Relaxed point defects in OZn2N2C (P-4m2)

Each is one defect in a periodic cell, named by the atoms that it adds and removes. Nearby atoms may have rearranged, and its site needn't be the most stable one. Unless it was free, the lattice is the bulk crystal's, which may come from another functional.

One Zn vacancy (C10N20O10Zn19, charge -2), relaxed in r2SCAN:
59
Lattice="3.2967 6.5934 -6.867 3.2967 6.5934 6.867 6.5934 -3.2967 -6.867" pbc="T T T"
C 8.282 1.643 -10.302
C 8.173 4.936 -10.221
N 8.294 1.656 -9.081
N 8.304 4.943 -8.978
Zn 8.223 3.294 -7.962
Zn 8.287 6.586 -7.968
Zn 8.179 -0.017 -7.944
O 6.559 0.201 -7
O 6.567 3.327 -6.858
O 6.615 6.614 -6.879
O 9.867 3.274 -6.829
O 9.917 6.619 -6.83
Zn 6.561 1.622 -5.761
Zn 9.89 4.945 -5.776
Zn 3.326 4.973 -5.765
Zn 6.586 4.972 -5.783
Zn 6.55 8.247 -5.766
Zn 9.936 8.274 -5.755
N 8.205 1.697 -4.661
N 8.239 4.973 -4.671
N 11.573 8.194 -4.66
N 8.273 8.264 -4.712
N 4.918 1.671 -4.64
N 4.968 4.921 -4.639
N 5.088 8.267 -4.553
N 4.801 -1.67 -4.55
C 8.223 8.265 -3.487
C 4.928 1.655 -3.418
C 8.2 1.656 -3.436
C 4.96 4.937 -3.418
C 8.229 4.957 -3.445
C 5.011 8.253 -3.357
N 8.157 8.258 -2.266
N 8.325 11.523 -2.265
N 8.191 1.643 -2.214
N 1.675 1.65 -2.222
N 4.944 1.652 -2.193
N 4.948 4.942 -2.193
N 8.217 4.947 -2.223
N 4.879 8.246 -2.114
Zn 1.648 -0.007 -1.105
Zn 4.944 3.297 -1.096
Zn 8.303 3.316 -1.078
Zn 4.901 6.602 -1.103
Zn 8.243 6.602 -1.104
Zn 4.966 9.895 -1.102
Zn 8.241 9.891 -1.129
O 6.626 12.988 -0.134
O 3.287 3.296 -0.024
O 6.602 3.299 -0.025
O 6.574 6.574 -0.013
O 6.617 9.862 0.008
Zn 3.252 4.918 1.113
Zn 6.641 4.941 1.1
Zn 6.596 8.216 1.083
N 4.916 4.924 2.155
N 4.946 8.216 2.197
C 4.964 4.923 3.38
C 4.958 8.232 3.422

One Zn vacancy (C10N20O10Zn19, charge -1, atomic moments summing to 0.8 μB), loosely relaxed in r2SCAN:
59
Lattice="3.2967 6.5934 -6.867 3.2967 6.5934 6.867 6.5934 -3.2967 -6.867" pbc="T T T"
C 8.265 1.654 -10.307
C 8.242 4.942 -10.23
N 8.285 1.668 -9.085
N 8.426 4.939 -8.992
Zn 8.176 -0.008 -7.955
Zn 8.285 6.602 -7.954
Zn 8.236 3.275 -7.939
Zn 11.539 6.618 -7.938
O 6.565 0.208 -6.992
O 6.582 3.341 -6.873
O 6.612 6.606 -6.887
O 9.874 3.277 -6.819
O 9.903 6.614 -6.817
Zn 6.58 1.638 -5.766
Zn 3.309 4.961 -5.768
Zn 6.58 4.966 -5.766
Zn 6.549 8.254 -5.807
Zn 9.889 4.943 -5.745
Zn 9.908 8.278 -5.742
N 8.229 1.681 -4.664
N 8.232 4.97 -4.666
N 11.551 8.208 -4.665
N 8.226 8.264 -4.708
N 4.798 -1.656 -4.55
N 4.935 1.671 -4.645
N 4.954 4.92 -4.645
N 5.089 8.249 -4.55
C 8.167 8.264 -3.483
C 8.218 1.644 -3.439
C 4.939 1.653 -3.424
C 4.951 4.939 -3.424
C 8.224 4.954 -3.439
C 4.946 8.245 -3.363
N 8.089 8.26 -2.262
N 8.396 11.523 -2.261
N 4.947 1.643 -2.199
N 8.201 1.632 -2.217
N 1.678 1.651 -2.217
N 8.216 4.946 -2.217
N 4.946 4.95 -2.199
N 4.765 8.248 -2.124
Zn 1.627 -0.006 -1.109
Zn 4.946 3.297 -1.114
Zn 8.31 3.31 -1.088
Zn 4.9 6.582 -1.081
Zn 8.262 6.602 -1.107
Zn 8.239 9.892 -1.12
O 6.624 12.986 -0.125
O 3.29 3.298 -0.03
O 6.602 3.297 -0.028
O 6.575 6.586 -0.019
O 6.601 9.849 -0.006
Zn 3.278 4.912 1.122
Zn 6.634 4.939 1.059
Zn 6.605 8.223 1.099
N 4.959 4.926 2.16
N 4.953 8.217 2.201
C 5.019 4.925 3.385
C 4.963 8.234 3.428

One C vacancy (C9N20O10Zn20, charge -2), loosely relaxed in r2SCAN:
59
Lattice="3.2967 6.5934 -6.867 3.2967 6.5934 6.867 6.5934 -3.2967 -6.867" pbc="T T T"
O 9.857 3.288 -13.664
C 8.228 1.596 -10.274
C 8.153 4.951 -10.293
N 8.177 4.959 -9.066
N 8.248 1.601 -9.049
Zn 8.251 3.291 -7.981
Zn 8.206 6.618 -7.935
O 6.596 3.309 -6.862
O 9.914 6.604 -6.94
O 6.584 6.654 -6.789
O 6.616 -0.084 -6.749
Zn 9.929 4.955 -5.856
Zn 6.584 1.635 -5.765
Zn 3.254 4.885 -5.792
Zn 6.609 4.977 -5.755
Zn 9.842 8.192 -5.769
Zn 6.806 -1.711 -5.365
Zn 6.354 8.344 -5.427
N 4.869 -1.658 -4.651
N 4.9 1.628 -4.691
N 8.246 1.82 -4.712
N 4.932 4.875 -4.687
N 8.286 4.963 -4.668
N 8.219 8.223 -4.584
N 11.507 8.187 -4.634
N 4.925 8.648 -4.073
C 4.899 1.637 -3.464
C 8.236 1.699 -3.489
C 4.923 4.875 -3.46
C 8.276 4.935 -3.442
C 8.3 8.208 -3.362
N 5.389 8.239 -2.82
N 8.225 1.624 -2.266
N 1.636 1.638 -2.205
N 4.894 1.649 -2.239
N 4.905 4.902 -2.235
N 8.269 4.902 -2.215
N 8.24 11.57 -2.196
N 8.442 8.197 -2.139
Zn 4.952 6.828 -1.51
Zn 5.021 9.646 -1.444
Zn 8.25 3.237 -1.083
Zn 4.889 3.285 -1.083
Zn 8.302 6.528 -1.052
Zn 8.244 9.887 -1.119
Zn 1.63 0.03 -1.003
Zn 1.637 3.247 -1.024
O 3.343 6.613 -0.095
O 6.549 6.585 -0.11
O 6.562 9.856 -0.07
O 6.564 3.271 -0.003
O 3.285 3.283 0.071
Zn 6.565 4.969 1.04
Zn 6.545 8.204 1.021
Zn 3.312 5.011 1.061
N 4.938 4.983 2.219
N 4.941 8.225 2.211
C 4.938 4.978 3.444
C 4.938 8.229 3.437

One C vacancy (C9N20O10Zn20, charge -1, atomic moments summing to 0.7 μB), loosely relaxed in r2SCAN:
59
Lattice="3.2967 6.5934 -6.867 3.2967 6.5934 6.867 6.5934 -3.2967 -6.867" pbc="T T T"
C 8.221 1.684 -10.28
C 8.252 4.948 -10.268
N 8.208 1.673 -9.056
N 8.251 4.981 -9.042
Zn 8.233 0.021 -7.97
Zn 8.27 6.669 -7.995
Zn 8.226 3.319 -7.929
O 6.597 -0.015 -6.856
O 6.59 6.564 -6.895
O 6.571 3.281 -6.817
O 9.782 3.254 -6.766
O 9.786 6.666 -6.784
Zn 6.715 8.267 -5.934
Zn 6.533 -1.679 -5.793
Zn 9.9 4.967 -5.786
Zn 6.583 1.624 -5.718
Zn 3.321 4.934 -5.703
Zn 6.585 4.946 -5.728
Zn 9.881 8.287 -5.737
N 5.01 8.238 -4.783
N 4.952 -1.682 -4.624
N 8.208 1.491 -4.566
N 4.923 1.651 -4.628
N 8.236 4.93 -4.629
N 4.96 5.062 -4.578
N 8.208 8.3 -4.65
N 11.533 8.296 -4.637
N 5.336 8.19 -3.654
C 4.925 1.727 -3.408
C 8.247 4.865 -3.408
C 4.96 5.16 -3.352
C 8.181 8.234 -3.428
C 8.212 1.433 -3.338
N 1.638 1.639 -2.158
N 4.923 1.791 -2.18
N 8.269 4.81 -2.181
N 8.239 8.181 -2.201
N 8.25 11.492 -2.192
N 8.222 1.367 -2.113
N 4.955 5.257 -2.13
Zn 1.631 -0.039 -1.107
Zn 8.235 3.113 -1.12
Zn 4.976 3.511 -1.143
Zn 8.227 6.512 -1.12
Zn 8.219 9.834 -1.082
Zn 4.91 7.044 -1.036
Zn 4.918 9.46 -1.028
O 6.596 3.315 -0.01
O 3.32 3.361 -0.044
O 6.583 13.156 0.005
O 6.673 6.552 0.056
O 6.657 9.927 0.079
Zn 6.596 4.945 1.12
Zn 6.562 8.229 1.08
Zn 3.257 4.944 1.172
N 4.945 4.922 2.226
N 4.938 8.256 2.26
C 4.951 4.91 3.45
C 4.938 8.243 3.48

One interstitial N atom (C10N21O10Zn20, charge +1, atomic moments summing to 1.6 μB), loosely relaxed in r2SCAN:
61
Lattice="3.2967 6.5934 -6.867 3.2967 6.5934 6.867 6.5934 -3.2967 -6.867" pbc="T T T"
C 8.254 4.955 -10.312
C 8.202 1.647 -10.235
N 8.26 4.992 -9.092
N 8.211 1.733 -9.019
Zn 8.189 0.06 -7.971
Zn 8.264 3.374 -7.951
Zn 8.382 6.625 -7.988
O 6.556 0.138 -6.875
O 6.597 3.427 -6.879
O 9.964 6.58 -6.854
O 6.743 6.672 -6.86
O 12.704 9.393 -6.87
Zn 6.569 1.806 -5.8
Zn 9.9 4.932 -5.76
Zn 6.605 5.045 -5.75
Zn 9.883 8.192 -5.72
Zn 6.617 8.293 -5.722
Zn 6.636 -1.27 -5.58
Zn 3.263 4.497 -5.526
N 4.956 -1.676 -4.675
N 4.945 1.656 -4.681
N 8.22 1.692 -4.721
N 4.943 4.979 -4.674
N 8.261 4.988 -4.656
N 11.495 8.123 -4.589
N 8.248 8.248 -4.63
N 4.999 8.368 -4.598
C 8.194 1.595 -3.505
C 4.95 1.656 -3.456
C 4.948 4.942 -3.444
C 8.256 4.932 -3.438
C 8.247 8.245 -3.407
C 4.992 8.251 -3.378
N 8.157 1.528 -2.281
N 1.756 1.775 -2.276
N 4.958 1.657 -2.232
N 4.943 4.907 -2.224
N 8.245 4.881 -2.207
N 4.981 8.169 -2.161
N 8.247 8.242 -2.182
N 8.249 11.602 -2.196
Zn 2.025 0.111 -1.295
Zn 7.802 3.198 -1.342
Zn 4.805 3.278 -1.121
Zn 4.935 6.526 -1.093
Zn 8.23 6.556 -1.138
Zn 4.993 9.838 -1.109
Zn 8.267 9.921 -1.134
N 0.4 0.41 -0.008
O 6.442 3.225 0.014
O 3.23 3.321 0.018
O 6.597 6.462 -0.015
O 3.306 6.6 0.007
O 6.632 9.738 -0.015
Zn 6.588 4.847 1.124
Zn 3.299 4.973 1.109
Zn 6.622 8.068 1.07
N 4.934 4.917 2.222
N 4.977 8.205 2.15
C 4.94 4.966 3.441
C 5.007 8.3 3.367

One interstitial N atom (C10N21O10Zn20, charge -1), loosely relaxed in r2SCAN:
61
Lattice="3.2967 6.5934 -6.867 3.2967 6.5934 6.867 6.5934 -3.2967 -6.867" pbc="T T T"
C 8.31 1.625 -10.348
C 8.269 4.975 -10.35
N 8.323 1.613 -9.124
N 8.316 4.968 -9.124
Zn 8.38 3.286 -8.07
Zn 11.484 6.607 -8.07
Zn 8.309 6.655 -8.091
Zn 8.229 0.016 -7.961
O 6.692 3.219 -7.062
O 6.664 6.677 -7.04
O 6.561 0.019 -6.892
O 9.89 6.638 -6.894
O 9.834 3.394 -6.757
Zn 6.724 4.934 -6.054
Zn 3.203 4.997 -5.954
Zn 6.572 -1.655 -5.823
Zn 6.582 1.702 -5.829
Zn 9.869 5.045 -5.718
Zn 6.541 8.125 -5.724
Zn 9.895 8.243 -5.736
N 4.978 4.947 -5.328
N 4.933 -1.61 -4.702
N 8.203 1.655 -4.699
N 4.979 1.776 -4.675
N 8.179 5.023 -4.714
N 4.877 8.121 -4.664
N 8.225 8.227 -4.675
N 11.574 8.246 -4.704
N 5.175 4.923 -4.025
C 8.187 1.672 -3.479
C 4.98 1.796 -3.451
C 8.097 5.022 -3.495
C 4.887 8.152 -3.44
C 8.231 8.243 -3.449
C 4.889 4.981 -2.875
N 8.169 1.684 -2.253
N 8.05 5.019 -2.268
N 1.607 1.677 -2.217
N 4.975 1.763 -2.226
N 4.903 8.212 -2.216
N 8.236 8.26 -2.228
N 8.237 11.56 -2.23
N 4.798 4.983 -1.616
Zn 8.117 3.36 -1.195
Zn 1.627 0.019 -1.11
Zn 8.202 6.62 -1.119
Zn 8.246 9.914 -1.115
Zn 4.859 3.21 -0.897
Zn 4.96 6.748 -0.894
O 9.784 3.396 -0.161
O 6.523 9.878 -0.143
O 3.168 3.233 0.134
O 6.599 3.29 0.071
O 6.658 6.703 0.103
Zn 3.267 4.969 1.081
Zn 6.573 4.989 1.079
Zn 6.617 8.394 1.134
N 4.922 4.975 2.186
N 4.946 8.336 2.203
C 4.93 4.97 3.412
C 4.926 8.3 3.429

One interstitial N atom (C10N21O10Zn20, charge -3), loosely relaxed in r2SCAN:
61
Lattice="3.2967 6.5934 -6.867 3.2967 6.5934 6.867 6.5934 -3.2967 -6.867" pbc="T T T"
Zn 9.971 3.983 -11.841
C 8.126 1.512 -10.358
C 8.09 4.956 -10.282
N 8.06 1.551 -9.138
N 8.087 4.998 -9.055
Zn 8.287 3.244 -8.128
Zn 11.527 6.738 -7.981
Zn 8.176 -0.049 -7.948
Zn 8.156 6.61 -7.937
O 6.579 0.119 -6.924
O 6.641 3.309 -6.916
O 9.87 3.371 -6.927
O 9.863 6.611 -6.916
O 6.552 6.6 -6.803
Zn 6.564 8.333 -5.856
Zn 6.605 1.646 -5.776
Zn 9.903 4.974 -5.794
Zn 9.831 8.279 -5.818
Zn 3.322 4.714 -5.672
Zn 6.515 4.85 -5.595
N 4.954 1.507 -4.652
N 8.287 1.816 -4.685
N 8.278 5.041 -4.656
N 11.431 8.027 -4.716
N 8.195 8.311 -4.714
N 4.992 8.559 -4.71
N 4.84 -1.729 -4.633
N 4.909 4.612 -4.649
C 8.256 1.799 -3.462
C 4.664 5.295 -3.47
C 8.208 8.28 -3.488
C 5.083 8.549 -3.484
C 4.944 1.577 -3.433
C 8.359 5.012 -3.432
N 3.741 6.255 -3.364
N 5.402 5.01 -2.332
N 8.223 8.255 -2.269
N 5.12 8.504 -2.265
N 1.705 1.569 -2.189
N 4.928 1.637 -2.207
N 8.219 1.792 -2.237
N 8.488 4.998 -2.218
N 8.174 11.528 -2.226
Zn 4.783 6.639 -1.46
Zn 5.025 3.456 -1.346
Zn 8.266 3.413 -1.067
Zn 8.244 6.617 -1.077
Zn 8.276 9.867 -1.105
Zn 1.598 -0.052 -1.004
O 3.335 3.368 -0.121
O 6.582 9.797 -0.063
O 6.598 3.316 -0.019
O 6.583 6.623 -0.035
O 6.556 13.075 0.071
Zn 3.318 4.995 0.992
Zn 6.569 5.001 1.024
Zn 6.601 8.188 1.094
N 4.917 4.973 2.191
N 4.946 8.198 2.228
C 4.898 4.953 3.416
C 4.97 8.179 3.455

One interstitial N atom (C10N21O10Zn20, charge +2, atomic moments summing to 0.7 μB), loosely relaxed in r2SCAN:
61
Lattice="3.2967 6.5934 -6.867 3.2967 6.5934 6.867 6.5934 -3.2967 -6.867" pbc="T T T"
C 8.286 1.683 -10.36
C 8.104 4.909 -10.325
N 8.204 1.637 -9.144
N 8.421 4.904 -9.147
Zn 8.531 6.567 -8.087
Zn 8.116 -0.01 -8.034
Zn 8.281 3.276 -8.041
O 6.474 0.111 -6.957
O 6.907 6.517 -7.011
O 6.67 3.326 -6.92
O 9.868 3.269 -6.871
O 10.063 6.595 -6.877
O 4.116 7.008 -6.375
Zn 6.797 8.175 -5.951
Zn 6.574 1.752 -5.813
Zn 9.981 4.934 -5.794
Zn 6.757 4.967 -5.824
Zn 9.954 8.223 -5.76
Zn 6.06 -1.237 -5.743
Zn 3.469 4.706 -5.558
N 4.975 7.457 -5.419
N 4.563 -1.672 -4.656
N 8.149 1.491 -4.653
N 4.964 1.588 -4.701
N 8.37 4.937 -4.669
N 8.277 8.241 -4.709
N 11.648 8.335 -4.725
N 5.169 4.85 -4.628
N 4.219 7.991 -4.414
C 4.991 1.628 -3.48
C 8.306 4.943 -3.456
C 8.225 8.274 -3.486
C 8.213 1.583 -3.441
C 5.07 4.911 -3.409
C 4.701 8.174 -3.263
N 5.036 1.652 -2.254
N 8.174 8.296 -2.263
N 1.669 1.66 -2.246
N 8.286 1.665 -2.213
N 4.937 4.951 -2.193
N 8.208 4.951 -2.225
N 8.258 11.585 -2.195
N 5.056 8.295 -2.128
Zn 7.652 3.302 -1.428
Zn 2.01 0.039 -1.232
Zn 4.731 3.264 -1.17
Zn 8.117 6.644 -1.223
Zn 8.351 9.919 -1.166
Zn 4.909 6.551 -1.054
Zn 5.133 9.989 -1.033
O 3.164 3.269 -0.026
O 6.408 3.265 -0.019
O 6.56 6.553 -0.022
O 6.752 9.885 0.021
Zn 3.163 4.915 1.081
Zn 6.292 4.91 1.069
Zn 6.633 8.179 1.076
N 4.73 4.939 2.236
N 5.014 8.269 2.174
C 4.994 8.258 3.395
C 4.834 4.974 3.45

One interstitial N atom (C10N21O10Zn20, charge -2, atomic moments summing to 0.8 μB), relaxed in r2SCAN:
61
Lattice="3.2967 6.5934 -6.867 3.2967 6.5934 6.867 6.5934 -3.2967 -6.867" pbc="T T T"
Zn 9.992 4.293 -12.094
C 8.144 1.552 -10.341
C 8.143 4.947 -10.272
N 8.152 1.602 -9.117
N 8.148 4.974 -9.047
Zn 8.199 -0.025 -7.955
Zn 8.255 3.26 -8.036
Zn 11.515 6.7 -7.971
Zn 8.165 6.613 -7.946
O 6.608 0.021 -6.875
O 6.612 3.292 -6.896
O 9.892 3.361 -6.912
O 9.851 6.622 -6.901
O 6.544 6.598 -6.805
Zn 6.605 1.609 -5.785
Zn 9.888 4.978 -5.785
Zn 6.598 8.336 -5.831
Zn 9.832 8.283 -5.811
Zn 3.309 4.789 -5.655
Zn 6.5 4.876 -5.639
N 4.957 1.512 -4.659
N 8.275 1.789 -4.689
N 8.249 5.028 -4.669
N 11.413 8.05 -4.695
N 8.216 8.297 -4.684
N 4.877 -1.696 -4.628
N 4.927 4.512 -4.617
N 5.055 8.589 -4.647
N 3.767 6.244 -3.767
C 8.254 1.754 -3.467
C 4.633 5.286 -3.516
C 8.222 8.266 -3.459
C 4.945 1.58 -3.439
C 8.292 5 -3.444
C 5.069 8.482 -3.425
N 5.146 5.065 -2.294
N 1.672 1.601 -2.207
N 4.931 1.644 -2.213
N 8.225 1.732 -2.241
N 8.353 4.981 -2.224
N 8.227 8.243 -2.237
N 5.023 8.391 -2.206
N 8.213 11.526 -2.231
Zn 5.002 3.44 -1.337
Zn 4.962 6.636 -1.234
Zn 1.609 -0.034 -1.064
Zn 8.251 3.363 -1.096
Zn 8.292 6.602 -1.069
Zn 8.254 9.876 -1.096
O 3.348 3.354 -0.103
O 6.581 3.32 -0.032
O 6.601 6.618 -0.016
O 6.571 9.838 -0.045
O 6.568 13.077 0.021
Zn 3.31 4.981 1.018
Zn 6.589 4.977 1.053
Zn 6.608 8.232 1.104
N 4.933 4.963 2.186
N 4.944 8.209 2.21
C 4.924 4.946 3.411
C 4.955 8.201 3.436

One interstitial C atom (C11N20O10Zn20, charge +4), loosely relaxed in r2SCAN:
61
Lattice="3.2967 6.5934 -6.867 3.2967 6.5934 6.867 6.5934 -3.2967 -6.867" pbc="T T T"
C 8.27 1.725 -10.32
C 8.108 4.991 -10.249
N 8.205 1.745 -9.102
N 8.187 5.062 -9.029
Zn 8.773 6.698 -8.221
Zn 8.128 0.087 -8.05
Zn 8.27 3.372 -8.014
O 6.514 0.087 -6.923
O 6.65 3.342 -6.88
O 9.892 3.456 -6.908
O 10.1 6.617 -6.901
O 3.869 6.834 -6.496
O 6.092 6.803 -6.425
C 4.966 7.122 -5.91
Zn 6.575 1.716 -5.805
Zn 6.215 -1.24 -5.655
Zn 9.966 5.033 -5.738
Zn 9.98 8.23 -5.738
Zn 6.681 4.709 -5.567
Zn 3.35 4.426 -5.517
N 4.892 8.092 -4.893
N 4.969 1.627 -4.668
N 8.194 1.581 -4.679
N 8.329 8.179 -4.651
N 11.621 8.29 -4.683
N 4.743 -1.705 -4.6
N 5.001 4.88 -4.608
N 8.343 5.007 -4.635
C 4.969 8.038 -3.612
C 8.221 1.564 -3.462
C 4.94 1.677 -3.452
C 4.977 4.941 -3.378
C 8.324 4.916 -3.415
C 8.286 8.182 -3.42
N 5.002 8.177 -2.436
N 8.239 1.546 -2.229
N 1.675 1.721 -2.213
N 4.915 1.717 -2.22
N 8.292 4.841 -2.188
N 4.952 4.997 -2.166
N 8.232 8.177 -2.206
N 8.232 11.452 -2.248
Zn 1.657 -0.023 -1.482
Zn 7.691 3.198 -1.394
Zn 8.154 6.528 -1.168
Zn 4.758 3.338 -1.147
Zn 4.936 6.601 -1.059
Zn 5.157 9.822 -1.134
Zn 8.349 9.827 -1.141
O 6.422 3.232 -0.012
O 3.155 3.502 -0.042
O 6.571 6.492 -0.012
O 6.713 9.726 -0.024
Zn 6.446 4.86 1.094
Zn 3.193 5.187 1.074
Zn 6.638 8.06 1.111
Zn 3.593 2.254 1.247
N 4.794 4.851 2.172
N 5.021 8.293 2.203
C 4.858 4.861 3.389
C 4.998 8.306 3.42

O in place of one Zn atom (C10N20O11Zn19, charge -2), relaxed in r2SCAN:
60
Lattice="3.2967 6.5934 -6.867 3.2967 6.5934 6.867 6.5934 -3.2967 -6.867" pbc="T T T"
C 8.323 1.676 -10.367
C 8.292 4.909 -10.341
N 8.353 1.696 -9.147
N 8.339 4.937 -9.114
Zn 8.227 0.013 -7.99
Zn 8.201 3.29 -7.99
Zn 8.349 6.564 -7.989
O 6.644 0.429 -7.092
O 6.595 3.412 -6.86
O 6.71 6.612 -6.879
O 9.815 3.277 -6.833
O 9.924 6.555 -6.82
O 5.431 -1.768 -5.829
Zn 3.396 4.909 -5.769
Zn 6.572 8.249 -5.751
Zn 6.593 1.718 -5.733
Zn 9.863 4.909 -5.723
Zn 6.641 5.015 -5.72
Zn 9.904 8.203 -5.735
N 4.681 -1.719 -4.667
N 4.913 1.614 -4.67
N 8.27 8.233 -4.658
N 11.602 8.217 -4.726
N 8.175 1.75 -4.572
N 5.007 4.889 -4.612
N 8.257 4.976 -4.57
N 5.085 8.249 -4.558
C 4.922 1.612 -3.448
C 4.98 4.917 -3.391
C 8.2 8.224 -3.431
C 4.981 8.258 -3.364
C 8.178 1.704 -3.341
C 8.261 4.948 -3.341
N 8.493 11.459 -2.294
N 4.934 1.613 -2.224
N 1.731 1.65 -2.21
N 4.944 4.931 -2.166
N 8.106 8.211 -2.214
N 8.174 1.689 -2.123
N 8.266 4.932 -2.122
N 4.8 8.268 -2.127
Zn 1.79 -0.045 -1.159
Zn 4.915 3.251 -1.117
Zn 4.848 6.619 -1.12
Zn 4.989 9.906 -1.09
Zn 8.259 9.863 -1.119
Zn 8.27 6.545 -0.947
Zn 8.374 3.402 -0.823
O 6.796 12.769 -0.263
O 6.534 3.213 -0.013
O 3.282 3.298 -0.008
O 6.499 6.57 -0.019
O 6.635 9.806 0.005
Zn 6.396 4.897 0.977
Zn 3.151 4.918 1.13
Zn 6.572 8.184 1.083
N 4.816 4.922 2.158
N 4.938 8.205 2.211
C 4.989 4.885 3.37
C 4.978 8.228 3.435

O in place of one Zn atom (C10N20O11Zn19, charge -4), loosely relaxed in r2SCAN:
60
Lattice="3.2967 6.5934 -6.867 3.2967 6.5934 6.867 6.5934 -3.2967 -6.867" pbc="T T T"
C 8.096 4.915 -10.217
C 8.232 1.356 -9.879
N 8.37 4.893 -8.998
N 8.1 1.469 -8.663
Zn 8.471 6.569 -7.985
Zn 8.179 3.269 -7.93
Zn 11.697 6.965 -7.864
Zn 7.818 -0.459 -7.608
O 6.207 0.313 -6.87
O 6.805 6.628 -6.889
O 9.822 3.318 -6.828
O 6.543 3.458 -6.847
O 9.976 6.62 -6.799
O 11.931 8.652 -6.691
Zn 6.419 1.792 -5.768
Zn 9.884 4.999 -5.762
Zn 6.594 5.061 -5.769
Zn 6.718 8.232 -5.756
Zn 10.204 8.422 -5.831
Zn 3.263 4.625 -5.497
N 8.101 1.747 -4.815
N 8.498 8.312 -4.781
N 8.232 4.987 -4.668
N 4.839 1.759 -4.562
N 4.975 5.032 -4.646
N 4.588 -1.654 -4.526
N 5.374 8.271 -4.4
N 11.616 7.784 -4.215
C 8.311 1.779 -3.601
C 8.353 8.322 -3.569
C 4.976 1.699 -3.353
C 8.191 5 -3.444
C 4.886 5.06 -3.421
C 5.172 8.397 -3.227
N 2.178 1.781 -2.413
N 8.575 1.83 -2.422
N 8.165 8.327 -2.358
N 8.408 11.595 -2.259
N 8.134 5.015 -2.227
N 4.757 5.069 -2.209
N 5.152 1.671 -2.142
N 4.906 8.508 -2.011
Zn 1.957 0.092 -1.247
Zn 8.068 6.693 -1.181
Zn 8.302 9.92 -1.186
Zn 4.794 3.349 -1.105
Zn 4.789 6.77 -1.123
Zn 8.696 3.549 -0.953
O 0.53 0.971 -0.419
O 6.385 3.463 -0.07
O 6.444 6.57 -0.079
O 3.167 3.216 -0.002
O 6.821 9.736 0.034
Zn 3.157 4.885 0.99
Zn 6.467 4.969 1.058
Zn 6.617 8.122 1.058
N 4.941 8.068 2.091
N 4.735 4.932 2.193
C 5.17 8.24 3.291
C 4.89 4.974 3.398

O in place of one Zn atom (C10N20O11Zn19, charge -1, atomic moments summing to 0.8 μB), loosely relaxed in r2SCAN:
60
Lattice="3.2967 6.5934 -6.867 3.2967 6.5934 6.867 6.5934 -3.2967 -6.867" pbc="T T T"
C 8.361 4.94 -10.356
C 8.296 1.681 -10.325
N 8.321 4.945 -9.161
N 8.324 1.697 -9.104
Zn 8.202 0.005 -7.962
Zn 8.213 3.253 -7.923
Zn 8.309 6.607 -7.922
O 6.59 0.366 -7.065
O 6.587 3.396 -6.874
O 6.659 6.604 -6.883
O 9.837 3.279 -6.828
O 9.91 6.567 -6.827
Zn 6.564 8.252 -5.753
O 5.76 -1.646 -5.683
Zn 6.57 1.702 -5.745
Zn 3.353 4.886 -5.746
Zn 9.885 4.924 -5.724
Zn 6.601 5.002 -5.728
Zn 9.924 8.222 -5.745
N 4.821 -1.67 -4.749
N 8.276 8.248 -4.7
N 11.576 8.243 -4.683
N 4.918 1.587 -4.646
N 8.187 1.718 -4.63
N 4.978 4.867 -4.618
N 8.243 4.974 -4.625
N 5.121 8.224 -4.529
C 8.202 8.247 -3.476
C 4.931 1.601 -3.425
C 8.191 1.658 -3.405
C 4.968 4.901 -3.397
C 8.241 4.947 -3.398
C 4.993 8.227 -3.339
N 8.102 8.241 -2.257
N 4.947 1.607 -2.2
N 8.192 1.63 -2.185
N 1.694 1.654 -2.198
N 4.952 4.917 -2.172
N 8.24 4.929 -2.177
N 8.41 11.506 -2.244
N 4.776 8.232 -2.105
Zn 1.684 -0.008 -1.098
Zn 4.93 3.257 -1.112
Zn 4.886 6.588 -1.11
Zn 8.245 6.583 -1.072
Zn 4.982 9.876 -1.099
Zn 8.235 9.868 -1.124
Zn 8.32 3.308 -1.028
O 6.675 12.852 -0.16
O 6.579 3.25 -0.015
O 3.291 3.295 -0.012
O 6.545 6.548 -0.005
O 6.62 9.804 0.018
Zn 6.42 4.896 1.013
Zn 3.203 4.908 1.128
Zn 6.579 8.178 1.1
N 4.857 4.925 2.189
N 4.947 8.212 2.221
C 4.971 4.915 3.41
C 4.965 8.231 3.447

O in place of one Zn atom (C10N20O11Zn19, charge -3, atomic moments summing to 0.9 μB), loosely relaxed in r2SCAN:
60
Lattice="3.2967 6.5934 -6.867 3.2967 6.5934 6.867 6.5934 -3.2967 -6.867" pbc="T T T"
C 8.115 4.92 -10.199
C 8.221 1.37 -9.911
N 8.381 4.916 -8.977
N 8.099 1.507 -8.7
Zn 8.473 6.591 -7.967
Zn 8.196 3.291 -7.926
Zn 11.706 6.939 -7.869
Zn 7.859 -0.422 -7.68
O 7.006 -2.388 -7.404
O 6.279 0.254 -6.879
O 6.765 6.637 -6.896
O 9.837 3.323 -6.819
O 6.543 3.424 -6.841
O 10.01 6.665 -6.796
O 11.986 8.744 -6.64
Zn 6.458 1.749 -5.771
Zn 6.599 5.044 -5.781
Zn 9.906 5.011 -5.783
Zn 10.228 8.432 -5.79
Zn 6.72 8.243 -5.745
Zn 3.297 4.613 -5.468
N 8.131 1.736 -4.781
N 8.502 8.347 -4.783
N 8.252 5.006 -4.693
N 4.868 1.734 -4.581
N 5 5.025 -4.627
N 4.614 -1.671 -4.51
N 5.348 8.278 -4.419
N 11.603 7.746 -4.242
C 8.266 1.788 -3.562
C 8.363 8.33 -3.568
C 8.184 5.018 -3.47
C 4.971 1.692 -3.366
C 4.907 5.055 -3.403
C 5.169 8.392 -3.24
N 2.086 1.78 -2.352
N 8.435 1.852 -2.362
N 8.183 8.313 -2.357
N 8.092 5.037 -2.255
N 8.377 11.564 -2.265
N 4.773 5.066 -2.192
N 5.097 1.678 -2.149
N 4.931 8.495 -2.018
Zn 1.932 0.045 -1.248
Zn 8.098 6.693 -1.171
Zn 8.297 9.898 -1.177
Zn 4.82 3.353 -1.097
Zn 4.81 6.769 -1.122
Zn 8.515 3.528 -1.019
O 6.455 3.459 -0.099
O 6.473 6.577 -0.064
O 3.174 3.226 -0.013
O 6.8 9.747 0.046
Zn 3.173 4.893 1.002
Zn 6.508 4.969 1.065
Zn 6.618 8.126 1.075
N 4.943 8.071 2.133
N 4.768 4.933 2.176
C 5.117 8.244 3.335
C 4.897 4.956 3.384
